Relaxed crystal structures

MgV2O4 (Fd-3m), relaxed in r2SCAN:
{"group": "Fd-3m", "origin": 2, "cell": {"a": 8.372}, "sites": [["Mg", "8a", 0.125, 0.125, 0.125], ["V", "16d", 0.5, 0.5, 0.5], ["O", "32e", 0.2594, 0.2594, 0.2594]]}

Ag2RuO4 (Fd-3m), relaxed in r2SCAN:
{"group": "Fd-3m", "origin": 2, "cell": {"a": 9.198}, "sites": [["Ru", "8a", 0.125, 0.125, 0.125], ["Ag", "16d", 0.5, 0.5, 0.5], ["O", "32e", 0.2372, 0.2372, 0.2372]]}

Na2RuO4 (Fd-3m), relaxed in r2SCAN:
{"group": "Fd-3m", "origin": 2, "cell": {"a": 9.046}, "sites": [["Ru", "8a", 0.125, 0.125, 0.125], ["Na", "16d", 0.5, 0.5, 0.5], ["O", "32e", 0.2383, 0.2383, 0.2383]]}

Na2MnO4 (Fd-3m), relaxed in r2SCAN:
{"group": "Fd-3m", "origin": 2, "cell": {"a": 8.801}, "sites": [["Mn", "8a", 0.125, 0.125, 0.125], ["Na", "16d", 0.5, 0.5, 0.5], ["O", "32e", 0.2329, 0.2329, 0.2329]]}
